Relaxed surfaces of La2Sc2O5 (Imma)

Miller indices refer to the conventional cell with roughly a = 5.7 Å, b = 16.2 Å, c = 5.8 Å. A slab's termination, or an adsorbate's site, needn't be the most stable one. Unless it was free, the lattice is the bulk crystal's, which may come from another functional.

A (010) slab (4 La, 10 O and 4 Sc atoms), relaxed in RPBE with the first 8 atoms held:
18
Lattice="5.7887 0 0 0 5.8045 0 0 0 21.8006" pbc="T T F"
Sc 0 0.042 6.654
Sc 2.894 2.861 6.654
O 1.447 1.451 7.005
O 4.341 1.451 7.005
La 2.894 0.059 8.541
La 0 2.843 8.541
O 2.894 3.483 8.591
O 0 5.223 8.591
O 1.447 1.451 10.165
O 4.341 1.451 10.165
Sc 0 0.019 10.691
Sc 2.894 2.883 10.691
O 1.447 4.353 11.281
O 4.341 4.353 11.281
La 2.894 0.036 12.665
O 0 0.703 12.683
O 2.894 2.199 12.683
La 0 2.866 12.665

A (010) slab with N added as an adsorbate (4 La, 1 N, 10 O and 4 Sc atoms), relaxed in RPBE with the first 10 atoms held:
19
Lattice="5.7887 0 0 0 5.8045 0 0 0 21.8006" pbc="T T F"
La 2.894 0.04 6.684
O 0 0.704 6.67
O 2.894 2.198 6.67
La 0 2.862 6.684
O 1.447 4.353 8.111
O 4.341 4.353 8.111
Sc 0 0 8.665
Sc 2.894 2.902 8.665
O 1.447 1.451 9.218
O 4.341 1.451 9.218
La 2.766 0.091 10.743
O 0.236 5.174 10.725
O 2.705 3.474 10.865
La 0.085 2.784 10.971
O 4.284 1.233 12.195
O 1.501 1.29 12.486
Sc 5.67 5.704 12.674
Sc 3.178 2.798 12.751
N 4.813 3.92 13.011

A (010) slab with N added as an adsorbate (4 La, 1 N, 10 O and 4 Sc atoms), relaxed in RPBE with the first 10 atoms held:
19
Lattice="5.7887 0 0 0 5.8045 0 0 0 21.8006" pbc="T T F"
La 2.894 0.04 6.684
O 0 0.704 6.67
O 2.894 2.198 6.67
La 0 2.862 6.684
O 1.447 4.353 8.111
O 4.341 4.353 8.111
Sc 0 0 8.665
Sc 2.894 2.902 8.665
O 1.447 1.451 9.218
O 4.341 1.451 9.218
La 2.994 0.095 10.839
La 5.689 2.807 10.839
O 3.122 3.512 10.771
O 5.561 5.195 10.771
O 1.447 1.451 12.155
O 4.341 1.451 12.46
Sc 0.185 0.016 12.703
Sc 2.709 2.887 12.703
N 1.447 4.353 13.093

A (010) slab with H added as an adsorbate (1 H, 4 La, 10 O and 4 Sc atoms), relaxed in RPBE with the first 8 atoms held:
19
Lattice="5.7887 0 0 0 5.8045 0 0 0 21.8006" pbc="T T F"
Sc 0 0.042 6.654
Sc 2.894 2.861 6.654
O 1.447 1.451 7.005
O 4.341 1.451 7.005
La 2.894 0.059 8.541
La 0 2.843 8.541
O 2.894 3.483 8.591
O 0 5.223 8.591
O 1.447 1.451 10.114
O 4.341 1.451 10.131
Sc 5.737 0.026 10.701
Sc 2.945 2.876 10.701
O 1.447 4.353 11.134
O 4.341 4.353 11.344
O 0.224 0.691 12.67
O 2.671 2.212 12.67
La 0.277 2.921 12.713
La 2.618 5.786 12.713
H 1.447 4.353 14.261

A (010) slab with H added as an adsorbate (1 H, 4 La, 10 O and 4 Sc atoms), relaxed in RPBE with the first 10 atoms held:
19
Lattice="5.7887 0 0 0 5.8045 0 0 0 21.8006" pbc="T T F"
La 2.894 0.04 6.684
O 0 0.704 6.67
O 2.894 2.198 6.67
La 0 2.862 6.684
O 1.447 4.353 8.111
O 4.341 4.353 8.111
Sc 0 0 8.665
Sc 2.894 2.902 8.665
O 1.447 1.451 9.218
O 4.341 1.451 9.218
La 2.878 0.093 10.824
La 0.032 2.811 10.834
O 2.861 3.477 10.769
O 0.018 5.227 10.766
O 1.45 1.438 12.347
O 4.344 1.454 12.349
Sc 5.749 0.004 12.688
Sc 2.929 2.89 12.688
H 1.401 4.308 12.909

A (010) slab with H added as an adsorbate (1 H, 4 La, 10 O and 4 Sc atoms), relaxed in RPBE with the first 8 atoms held:
19
Lattice="5.7887 0 0 0 5.8045 0 0 0 21.8006" pbc="T T F"
Sc 0 0.042 6.654
Sc 2.894 2.861 6.654
O 1.447 1.451 7.005
O 4.341 1.451 7.005
La 2.894 0.059 8.541
La 0 2.843 8.541
O 2.894 3.483 8.591
O 0 5.223 8.591
O 1.449 1.463 10.127
O 4.339 1.463 10.127
Sc 0 0.04 10.725
Sc 2.894 2.882 10.697
O 1.48 4.39 11.271
O 4.309 4.39 11.271
La 2.894 0.004 12.712
O 0 0.69 12.669
O 2.894 2.164 12.674
La 0 2.892 12.7
H 0 3.957 14.652

A (010) slab (4 La, 10 O and 4 Sc atoms), relaxed in RPBE with the first 8 atoms held:
18
Lattice="5.7887 0 0 0 5.8045 0 0 0 21.8006" pbc="T T F"
Sc 0 0.042 6.654
Sc 2.894 2.861 6.654
O 1.447 1.451 7.005
O 4.341 1.451 7.005
La 2.894 0.059 8.541
La 0 2.843 8.541
O 2.894 3.483 8.591
O 0 5.223 8.591
O 1.447 1.451 10.132
O 4.341 1.451 10.233
Sc 5.753 0 10.681
Sc 2.93 2.903 10.681
O 1.447 4.353 11.153
O 4.341 4.353 11.34
La 2.672 0.053 12.652
O 0.267 0.637 12.69
O 2.627 2.266 12.69
La 0.223 2.849 12.652

A (010) slab with O added as an adsorbate (4 La, 11 O and 4 Sc atoms), relaxed in RPBE with the first 10 atoms held:
19
Lattice="5.7887 0 0 0 5.8045 0 0 0 21.8006" pbc="T T F"
La 2.894 0.04 6.684
O 0 0.704 6.67
O 2.894 2.198 6.67
La 0 2.862 6.684
O 1.447 4.353 8.111
O 4.341 4.353 8.111
Sc 0 0 8.665
Sc 2.894 2.902 8.665
O 1.447 1.451 9.218
O 4.341 1.451 9.218
O 5.666 5.194 10.749
La 2.975 0.114 10.844
O 2.986 3.502 10.757
La 5.735 2.784 10.877
O 1.461 1.413 12.285
O 4.347 1.451 12.376
Sc 2.791 2.936 12.689
Sc 0.09 5.741 12.687
O 1.373 4.277 13.019

A (010) slab with CO added as an adsorbate (1 C, 4 La, 11 O and 4 Sc atoms), relaxed in RPBE with the first 10 atoms held:
20
Lattice="5.7887 0 0 0 5.8045 0 0 0 21.8006" pbc="T T F"
La 2.894 0.04 6.684
O 0 0.704 6.67
O 2.894 2.198 6.67
La 0 2.862 6.684
O 1.447 4.353 8.111
O 4.341 4.353 8.111
Sc 0 0 8.665
Sc 2.894 2.902 8.665
O 1.447 1.451 9.218
O 4.341 1.451 9.218
O 0.142 5.17 10.74
La 2.829 0.075 10.778
O 2.762 3.512 10.792
La 0.069 2.809 10.855
O 4.31 1.375 12.182
O 1.478 1.391 12.429
Sc 5.713 0.023 12.714
Sc 3.025 2.783 12.822
C 4.812 4.134 13.648
O 4.245 3.289 14.428

A (010) slab with CO added as an adsorbate (1 C, 4 La, 11 O and 4 Sc atoms), relaxed in RPBE with the first 10 atoms held:
20
Lattice="5.7887 0 0 0 5.8045 0 0 0 21.8006" pbc="T T F"
La 2.894 0.04 6.684
O 0 0.704 6.67
O 2.894 2.198 6.67
La 0 2.862 6.684
O 1.447 4.353 8.111
O 4.341 4.353 8.111
Sc 0 0 8.665
Sc 2.894 2.902 8.665
O 1.447 1.451 9.218
O 4.341 1.451 9.218
O 0.131 5.159 10.723
La 2.836 0.079 10.754
O 2.76 3.485 10.826
La 0.084 2.78 10.961
O 4.267 1.232 12.205
O 1.501 1.272 12.405
Sc 5.74 5.767 12.693
Sc 3.088 2.803 12.798
C 4.909 3.724 13.364
O 0.479 3.888 13.457

A (181) slab (24 La, 60 O and 24 Sc atoms), relaxed in r2SCAN+rVV10 with the first 43 atoms held:
108
Lattice="8.0445 0 0 3.8283 17.9761 0 0 0 28.0793" pbc="T T F"
O 3.998 0.011 12.149
La 1.903 4.517 12.094
La 5.996 4.454 12.126
La 5.828 13.544 12.173
La 9.922 13.481 12.204
O 1.914 6.977 12.601
O 7.923 9.221 12.594
O 3.597 3.033 12.871
O 7.522 12.031 12.89
Sc 3.925 7.199 13.046
Sc 7.948 7.199 13.046
O 5.839 16.187 13.046
Sc 3.748 16.258 13.011
Sc 7.931 16.116 13.082
O 8.373 2.367 13.203
O 4.254 11.365 13.222
O 7.972 5.177 13.498
O 5.936 7.421 13.492
La 2.023 0.854 13.92
La 5.973 0.917 13.889
O 3.853 14.387 13.944
La 5.948 9.881 13.998
La 9.899 9.944 13.967
O 5.985 3.378 14.396
O 3.95 5.621 14.389
O 3.549 8.431 14.684
O 11.496 17.41 14.665
Sc 3.974 3.6 14.841
Sc 7.996 3.6 14.841
O 9.91 12.588 14.841
Sc 7.819 12.658 14.806
Sc 3.957 12.517 14.876
O 8.324 7.765 15.016
O 8.227 16.744 14.997
O 3.998 1.578 15.293
O 1.963 3.821 15.286
O 7.923 10.788 15.738
La 9.922 15.231 15.715
La 5.828 15.294 15.683
La 1.974 6.282 15.793
La 5.925 6.345 15.761
O 8.02 2.022 16.183
O 5.839 17.754 16.19
O 3.843 12.757 8.036
La 5.528 11.463 8.663
La 9.818 11.644 8.725
O 3.477 10.227 9.293
O 7.921 16.538 9.427
Sc 3.801 14.186 9.458
O 8.474 9.689 9.599
O 9.791 13.942 9.563
Sc 7.805 14.537 9.592
O 5.752 14.711 9.624
O 8.031 0.321 9.769
O 7.469 12.366 9.789
La 5.752 7.914 10.429
La 9.753 8.14 10.412
La 5.717 17.067 10.35
La 9.927 17.252 10.4
O 5.838 10.315 10.848
O 4.064 12.746 10.796
O 8.053 3.884 10.974
O 7.645 6.953 10.978
O 3.565 15.624 11.046
Sc 8.073 1.895 11.13
Sc 7.804 10.808 11.207
O 4.525 6.07 11.349
Sc 3.836 10.728 11.288
Sc 3.953 1.806 11.354
O 5.957 1.889 11.45
O 9.864 11.144 11.567
O 7.926 14.7 11.584
O 3.727 8.767 11.74
O 5.938 8.923 16.319
O 7.824 14.044 16.325
O 7.605 4.843 16.533
Sc 0.016 0.001 16.621
Sc 7.934 8.904 16.594
Sc 3.895 8.984 16.733
Sc 7.836 17.932 16.665
O 4.354 4.143 16.867
O 3.878 13.104 16.859
O 6.033 0.103 17.043
O 3.886 15.936 17.026
O 3.961 6.936 17.134
La 9.999 11.647 17.428
La 1.958 2.75 17.506
La 5.799 11.663 17.545
La 6.033 2.627 17.566
O 1.969 5.149 18.063
O 3.916 10.48 18.099
O 7.742 16.361 18.069
O 3.749 1.319 18.298
Sc 7.868 14.153 18.322
Sc 3.959 5.404 18.376
Sc 8.018 5.367 18.402
Sc 3.865 14.523 18.444
O 9.873 14.499 18.364
O 7.958 12.148 18.455
O 5.852 14.221 18.491
O 0.392 0.608 18.637
O 7.998 3.386 18.914
La 9.917 16.982 19.226
La 5.851 16.984 19.409
O 3.852 15.96 19.87
O 6.062 1.379 20.016
Sc 8.027 1.857 20.106
Sc 4.079 1.73 20.199

A (112) slab (20 La, 50 O and 20 Sc atoms), relaxed in r2SCAN+rVV10 with the first 30 atoms held:
90
Lattice="8.972 0 0 -3.584 11.4711 0 0 0 28.0603" pbc="T T F"
La 0.835 9.352 11.944
Sc -0.043 2.739 12.31
O 4.443 2.739 12.31
La 4.466 7.597 12.677
O 7.582 1.264 12.862
Sc 3.505 1.016 13.04
O 2.194 6.582 13.019
O 1.589 1.708 13.094
La -1 5.95 13.293
O 5.512 10.182 13.421
O 5.333 5.108 13.571
Sc 3.541 10.843 13.571
O 5.155 0.033 13.721
La 2.694 4.265 13.849
O 0.105 8.507 14.048
O -0.499 3.633 14.123
Sc -1.81 9.199 14.102
O 3.084 8.951 14.279
La 6.201 2.618 14.465
Sc 1.738 7.476 14.832
O 6.224 7.476 14.832
La 0.859 0.863 15.198
O 0.392 6.001 15.384
O 3.975 11.319 15.54
Sc 5.286 5.753 15.561
O 3.371 6.445 15.615
La 0.782 10.687 15.814
O 1.905 3.447 15.942
Sc -0.065 4.109 16.092
O -1.857 9.844 16.092
Sc 5.426 2.773 7.953
O 3.419 8.053 8.066
La 1.171 7.95 8.397
Sc 0.049 1.334 8.55
O 7.2 2.4 8.527
O 1.011 3.09 8.452
La 4.468 6.183 8.734
O 1.77 10.198 8.905
O 1.826 0.482 9.001
O 1.618 5.815 9.037
O 6.791 6.264 9.06
Sc 0.032 11.105 9.174
O 4.479 11.185 9.336
La -0.559 4.529 9.437
O 4.792 3.705 9.519
Sc 3.579 9.432 9.625
O -0.68 9.245 9.803
La 2.564 2.662 10.019
Sc -1.823 7.697 10.417
O 2.217 8.053 10.541
O 5.282 8.568 10.515
O 0.058 1.767 10.567
La 6.472 1.043 10.679
O 3.965 5.801 11.044
O 3.717 0.236 11.086
Sc 1.852 6.117 11.059
O -0.198 6.631 11.175
La -2.759 10.88 11.172
O 7.292 3.929 11.531
Sc 5.32 4.368 11.542
O 1.363 4.143 11.589
O 3.165 10.366 11.573
O 6.984 4.864 16.283
La 4.36 8.977 16.402
O 5.354 1.471 16.553
Sc 3.556 2.45 16.557
O 1.423 8.466 16.618
O -0.544 2.265 16.746
La -1.024 7.305 16.919
O 2.426 0.799 17.163
Sc 7.149 0.809 17.346
La 2.747 5.626 17.825
Sc -1.865 10.445 18.062
O 2.702 10.6 18.099
O 8.897 0.004 18.212
O 0.471 4.469 18.228
La 5.988 3.995 18.415
O 0.053 10.083 18.427
O 3.451 2.844 18.576
O 3.642 8.16 18.65
Sc 1.666 8.842 18.62
La 1.052 2.227 18.69
O -1.808 6.161 18.993
O 0.955 7.003 18.975
O 6.506 1.719 19.13
Sc 5.383 7.197 19.14
La 4.49 0.695 19.278
O 4.465 5.467 19.288
Sc -0.125 5.62 19.729
La 4.281 10.389 19.957

A (111) slab (24 La, 60 O and 24 Sc atoms), relaxed in r2SCAN+rVV10 with the first 39 atoms held:
108
Lattice="8.0445 0 0 3.9738 16.5363 0 0 0 27.0248" pbc="T T F"
La 5.877 16.025 11.402
O 3.549 7.871 11.721
O 5.936 5.846 11.845
Sc 8.028 5.827 11.768
O 3.901 14.114 11.845
Sc 3.845 5.865 11.922
O 8.324 3.821 11.969
La 9.97 12.203 12.288
La 5.877 12.22 12.356
O 5.936 2.439 12.7
O 3.549 4.002 12.691
O 3.901 10.707 12.7
Sc 3.925 1.956 12.821
Sc 7.948 1.956 12.821
O 1.914 1.474 12.941
O 7.923 9.742 12.941
O 8.276 16.447 12.95
La 5.948 8.229 13.285
La 9.899 8.246 13.353
O 7.571 0.092 13.672
Sc 7.979 14.584 13.719
O 7.923 6.335 13.796
O 5.888 14.603 13.796
O 8.276 12.578 13.92
Sc 3.797 14.622 13.873
La 5.948 4.424 14.239
La 1.854 4.441 14.307
O 3.5 12.759 14.642
O 7.923 2.928 14.65
O 5.888 11.196 14.65
Sc 3.877 10.714 14.771
Sc 7.899 10.714 14.771
O 3.901 1.963 14.892
O 4.254 8.668 14.9
O 9.91 10.231 14.892
La 1.926 0.45 15.235
La 5.877 0.467 15.304
O 7.522 8.849 15.622
Sc 3.957 6.805 15.67
O 1.903 5.521 7.799
Sc 3.8 4.829 7.901
Sc 8.065 4.839 7.95
O 7.957 12.378 8.125
O 3.699 3.037 8.428
La 6.145 11.104 8.584
La 9.777 11.16 8.574
O 8.103 3.092 8.786
O 7.985 9.476 8.824
Sc 7.98 0.911 8.96
Sc 3.938 0.999 8.982
O 5.948 1.196 9.014
O 3.908 8.711 9.026
O 1.926 0.992 9.368
La 1.975 7.321 9.514
La 5.793 7.289 9.539
O 3.815 15.564 9.535
O 7.75 5.801 9.591
O 3.98 5.646 9.738
Sc 3.952 13.637 9.813
Sc 7.917 13.629 9.788
O 7.998 15.664 9.852
O 9.956 13.171 9.993
O 4.418 11.603 10.088
La 2 3.235 10.37
La 6.077 3.167 10.354
O 9.964 10.192 10.726
O 7.506 11.714 10.746
O 4.022 1.884 10.795
Sc 3.926 9.747 10.847
O 7.778 1.287 10.938
Sc 7.957 9.694 10.913
O 5.939 9.197 10.962
La 9.963 15.976 11.237
O 8.498 7.75 11.309
O 7.939 15.289 15.712
O 4.204 4.766 15.838
O 1.87 6.648 15.834
Sc 7.817 6.829 15.785
La 9.755 13.266 16.212
O 7.438 4.953 16.436
La 5.882 13.127 16.353
O 8.065 11.51 16.615
Sc 3.862 2.923 16.725
Sc 7.888 2.976 16.708
O 1.857 3.454 16.729
O 5.874 2.51 16.827
O 0.299 0.949 16.874
O 3.791 10.623 16.955
La 5.875 9.229 17.32
La 9.618 9.453 17.274
O 3.714 13.537 17.625
O 3.48 1.125 17.672
Sc 3.824 15.59 17.688
O 9.87 16.065 17.684
O 3.977 6.974 17.771
Sc 7.799 15.577 17.769
La 2.18 5.445 18.019
La 5.796 5.36 18.041
O 7.829 13.645 17.98
O 7.716 9.696 18.502
O 5.777 11.639 18.478
O 3.975 4.005 18.573
Sc 3.776 11.83 18.552
Sc 7.841 11.703 18.658
O 7.735 2.974 18.823
O 9.9 11.363 18.795
La 1.612 1.559 19.001
La 5.865 1.583 18.979

A (112) slab (20 La, 50 O and 20 Sc atoms), relaxed in r2SCAN+rVV10 with the first 33 atoms held:
90
Lattice="8.972 0 0 -3.584 11.4711 0 0 0 28.0898" pbc="T T F"
La 0.835 9.352 11.788
Sc -0.043 2.739 12.154
O 4.443 2.739 12.154
La 4.466 7.597 12.52
O 7.582 1.264 12.706
Sc 3.505 1.016 12.884
O 1.589 1.708 12.938
O 2.194 6.582 12.862
La -1 5.95 13.137
O 5.512 10.182 13.265
O 5.333 5.108 13.415
Sc 3.541 10.843 13.415
O 5.155 0.033 13.564
La 2.694 4.265 13.692
O 0.105 8.507 13.892
Sc -1.81 9.199 13.946
O -0.499 3.633 13.967
O 3.084 8.951 14.123
La 6.201 2.618 14.309
Sc 1.738 7.476 14.675
O 6.224 7.476 14.675
La 0.859 0.863 15.041
O 0.392 6.001 15.227
Sc 5.286 5.753 15.405
O 3.975 11.319 15.384
O 3.371 6.445 15.459
La 0.782 10.687 15.658
O 1.905 3.447 15.786
Sc -0.065 4.109 15.936
O -1.857 9.844 15.936
O 6.936 4.77 16.086
La 4.476 9.002 16.214
O 5.471 1.773 16.413
Sc 5.635 2.826 7.736
O 7.61 2.697 7.807
O 3.419 8.005 7.947
La 1.196 7.772 8.217
Sc -0.036 1.306 8.428
O 1.907 0.863 8.704
La 4.487 6.15 8.688
O 1.586 10.002 8.89
O 1.239 5.572 8.955
Sc -0.039 11.176 8.99
O 4.38 11.35 9.314
La -0.893 4.554 9.406
Sc 3.53 9.449 9.52
O 5.516 3.393 9.559
La 2.769 2.874 9.981
O -0.969 9.628 9.976
O 0.17 2.323 10.117
Sc -1.877 7.846 10.33
O 2.455 7.872 10.409
O 6.101 6.103 10.475
O 5.247 8.79 10.479
La 6.189 1.086 10.654
O 3.613 5.147 10.663
O 3.814 0.395 10.888
Sc 1.749 6.048 10.933
O -0.183 6.887 11.057
La -2.71 10.916 11.126
Sc 5.39 4.419 11.413
O 3.028 10.347 11.449
O 7.361 3.983 11.603
O 1.302 4.206 11.696
Sc 3.512 2.45 16.487
O 1.296 8.409 16.499
O -0.505 2.231 16.627
La -1.002 7.283 16.813
O 2.682 0.658 17.057
Sc 7.112 0.796 17.123
La 2.66 5.588 17.609
O 2.275 10.758 17.77
O 5.134 11.049 17.762
O 0.402 4.592 17.943
Sc -1.874 10.466 17.942
La 5.939 3.997 18.222
O 3.806 2.81 18.468
O 3.7 8.422 18.499
Sc 1.623 8.835 18.474
O -0.101 9.889 18.591
O -1.855 6.186 18.846
La 0.345 2.38 19.008
O 1.135 6.968 18.98
Sc 5.346 7.216 18.969
La 4.375 0.641 19.094
O 7.009 1.491 19.098
O 4.398 5.522 19.084
Sc -0.142 5.592 19.624
La 4.218 10.507 19.741
O -0.155 3.864 20.473

A (211) slab (20 La, 50 O and 20 Sc atoms), relaxed in r2SCAN+rVV10 with the first 31 atoms held:
90
Lattice="8.972 0 0 3.5405 11.5523 0 0 0 27.8597" pbc="T T F"
La 8.125 5.154 11.917
O 7.647 0.035 12.124
O 4.932 5.811 12.124
Sc 3.57 0.339 12.152
O 5.22 1.528 12.281
La 2.66 6.803 12.529
Sc 7.19 1.93 12.827
La 6.29 8.609 13.125
O 9.161 2.331 13.373
Sc 1.839 3.52 13.502
O 6.734 3.824 13.531
O 4.018 9.6 13.531
La 9.796 10.257 13.737
O 3.755 4.008 13.996
Sc 5.387 5.3 14.079
O 9.873 5.3 14.079
O 7.157 11.076 14.079
O 7.02 6.592 14.162
La 0.978 0.343 14.42
O 6.757 1 14.627
O 4.041 6.776 14.627
Sc 8.936 7.08 14.655
O 10.585 8.269 14.784
La 4.485 1.991 15.033
Sc 3.584 8.671 15.331
La 8.115 3.798 15.628
O 5.555 9.072 15.877
O 5.843 4.789 16.034
Sc 7.204 10.261 16.006
O 12.099 10.565 16.034
La 2.649 5.446 16.241
Sc 0.139 0.052 7.958
O 2.045 0.309 8.383
La 7.965 6.646 8.503
Sc 3.594 1.641 8.564
O 5.973 7.811 8.579
O 8.141 1.519 8.71
La 11.278 8.281 8.876
Sc 7.174 3.291 9.142
O 8.935 8.92 9.135
O 5.413 2.187 9.238
O 8.827 4.524 9.237
O 2.682 3.182 9.35
La 6.432 9.843 9.5
O 12.131 10.485 9.492
Sc 1.788 5.025 9.605
O 6.142 4.968 9.636
O 3.286 6.398 9.933
La 6.348 0.162 10.073
Sc 5.293 6.733 10.241
La 0.951 1.943 10.67
O 7.589 2.826 11.033
O 7.302 7.188 10.957
Sc 8.967 8.336 11.125
O 4.961 8.652 11.06
La 4.46 3.545 11.198
O 10.927 8.832 11.44
O 1.742 4.358 11.594
Sc 3.601 10.098 11.561
O 8.035 10.112 11.6
O 5.18 11.437 11.674
O 9.196 10.682 16.238
Sc 7.18 0.484 16.531
O 2.897 0.599 16.643
O 9.11 6.08 16.573
O 8.827 1.761 16.831
La 6.226 7.029 16.921
O 5.837 2.012 16.984
O 3.249 7.664 17.076
Sc 1.771 2.212 17.357
O 3.417 3.443 17.429
La 9.794 8.662 17.513
Sc 5.466 3.9 17.849
O 7.494 4.197 18.072
O 7.643 9.882 18.258
La 4.005 10.347 18.324
Sc 9.05 5.439 18.52
O 4.714 5.637 18.527
O 7.211 0.181 18.595
La 4.647 0.647 18.6
O 1.997 5.921 18.786
O 8.078 7.224 18.862
O 9.896 3.478 19.023
O 5.272 8.414 18.986
Sc 3.522 7.243 19.072
O 11.456 8.99 19.19
La 7.886 2.257 19.296
O 5.298 2.728 19.585
Sc 7.057 8.685 19.667
La 3.081 3.942 19.805

A (161) slab (20 La, 50 O and 20 Sc atoms), relaxed in r2SCAN+rVV10 with the first 38 atoms held:
90
Lattice="8.0445 0 0 -0.1454 14.4881 0 0 0 28.2443" pbc="T T F"
O 0.377 0.806 11.931
O 5.936 10.863 11.858
O -0.024 3.894 12.273
Sc -0.097 11.139 12.273
Sc 3.925 11.139 12.273
O 7.619 6.983 12.614
O 1.914 11.414 12.687
La 5.877 13.977 12.846
La 1.926 13.918 12.885
O 4.351 6.363 13.027
O 3.95 9.188 12.972
Sc 3.942 2.286 13.342
Sc 0.08 2.154 13.43
O 6.033 2.22 13.386
O 7.571 12.564 13.745
O -0.073 9.739 13.8
La 1.951 5.009 13.887
La 6.045 4.951 13.926
O 1.963 7.514 14.085
O 4.302 11.944 14.157
O 4.047 0.545 14.499
Sc -0.048 7.789 14.499
Sc 3.974 7.789 14.499
O 3.645 3.634 14.841
O 5.985 8.064 14.913
La 1.903 10.627 15.073
La 5.996 10.568 15.112
O -0.024 5.839 15.198
O 0.377 3.014 15.253
O 1.914 13.358 15.612
Sc 7.867 13.424 15.568
Sc 4.005 13.292 15.656
O 3.998 6.39 16.027
O 3.597 9.215 15.972
La 6.022 1.66 16.113
La 2.071 1.601 16.152
O 6.033 4.164 16.311
O 0.328 8.595 16.384
O -0.092 11.025 8.369
O 4.028 12.703 8.813
Sc 7.916 9.155 8.911
Sc 3.907 8.866 9.074
O 5.872 9.287 9.182
La 1.854 11.85 9.416
La 5.994 11.752 9.537
O 7.992 2.241 9.647
O 1.888 14.405 9.718
O 3.98 3.865 9.904
Sc 3.897 14.306 10.01
Sc 0.062 0.274 10.066
O 6.061 0.101 10.201
O 3.954 7.5 10.431
O 3.433 10.254 10.38
La 2.041 2.828 10.636
La 5.925 2.767 10.658
O 0.232 9.612 10.82
O -0.086 12.651 10.767
Sc 4.021 5.514 11.069
Sc -0.054 5.636 11.213
O 1.958 5.647 11.444
O 3.846 1.4 11.469
O 3.914 13.099 11.618
La 2.008 8.271 11.74
La 5.9 8.395 11.672
O 7.912 11.539 16.54
Sc -0.032 4.437 16.78
Sc 4.061 4.444 16.751
O 0.01 0.525 16.916
O 2.033 4.563 17.256
La 1.942 7.088 17.26
La 5.932 7.181 17.298
O 4.106 2.445 17.35
O 3.834 14.133 17.573
O 5.978 9.737 17.724
Sc -0.053 9.971 17.726
Sc 3.928 10.087 17.88
O 7.832 6.091 18.027
O 7.844 3.067 18.397
La 2.016 12.73 18.35
O 4.692 5.379 18.515
La 5.791 12.832 18.459
Sc 8.023 0.887 18.898
Sc 4.049 1.263 18.941
O 1.983 1.386 18.929
O 6.007 0.872 18.986
O 3.942 11.685 19.154
O -0.053 13.389 19.221
La 1.989 3.683 19.49
La 6 3.949 19.589
O 4.036 2.903 20.145

A (001) slab (16 La, 40 O and 16 Sc atoms), relaxed in r2SCAN+rVV10 with the first 30 atoms held:
72
Lattice="5.654 0 0 0 16.0397 0 0 0 27.0851" pbc="T T F"
O 2.827 10.035 11.582
O 2.827 14.024 11.582
Sc 2.827 12.03 11.999
Sc 2.827 0 12.112
La 0 2.049 12.062
La 0 5.971 12.062
Sc 2.827 8.02 12.112
Sc 2.827 4.01 12.225
La 0 10.068 12.162
La 0 13.991 12.162
O 2.827 2.016 12.642
O 2.827 6.004 12.642
O 1.413 8.517 13.543
O 4.24 8.517 13.543
O 1.413 12.03 13.543
O 4.24 12.03 13.543
O 1.413 15.542 13.543
O 4.24 15.542 13.543
O 0 2.016 14.444
O 0 6.004 14.444
Sc 0 4.01 14.86
La 2.827 10.068 14.923
La 2.827 13.991 14.923
Sc 0 0 14.973
La 2.827 2.049 15.023
La 2.827 5.971 15.023
Sc 0 8.02 14.973
Sc 0 12.03 15.086
O 0 10.035 15.503
O 0 14.024 15.503
O 2.094 0.032 8.339
O 2.094 7.988 8.339
O 1.984 12.03 8.43
O 5.333 2.048 8.803
O 5.333 5.972 8.803
Sc 0.04 4.01 9.148
Sc 0.26 0.101 9.241
Sc 0.26 7.919 9.241
La 2.885 10.045 9.205
La 2.885 14.014 9.205
La 2.959 1.932 9.317
La 2.959 6.088 9.317
Sc 0.226 12.03 9.353
O 0.132 9.956 9.593
O 0.132 14.103 9.593
O 4.234 0.306 10.596
O 1.459 4.01 10.619
O 4.234 7.714 10.596
O 1.339 0.594 10.82
O 4.344 4.01 10.769
O 1.339 7.426 10.82
O 4.166 0.594 16.265
O 1.517 4.01 16.316
O 4.166 7.426 16.265
O 1.407 0.306 16.489
O 4.286 4.01 16.467
O 1.407 7.714 16.489
O 2.959 9.956 17.492
O 2.959 14.103 17.492
Sc 3.053 12.03 17.732
Sc 3.087 0.101 17.845
La 0.132 1.932 17.768
La 0.132 6.088 17.768
Sc 3.087 7.919 17.845
Sc 2.867 4.01 17.937
La 0.058 10.045 17.88
La 0.058 14.014 17.88
O 2.506 2.048 18.282
O 2.506 5.972 18.282
O 4.921 0.032 18.746
O 4.921 7.988 18.746
O 4.811 12.03 18.655
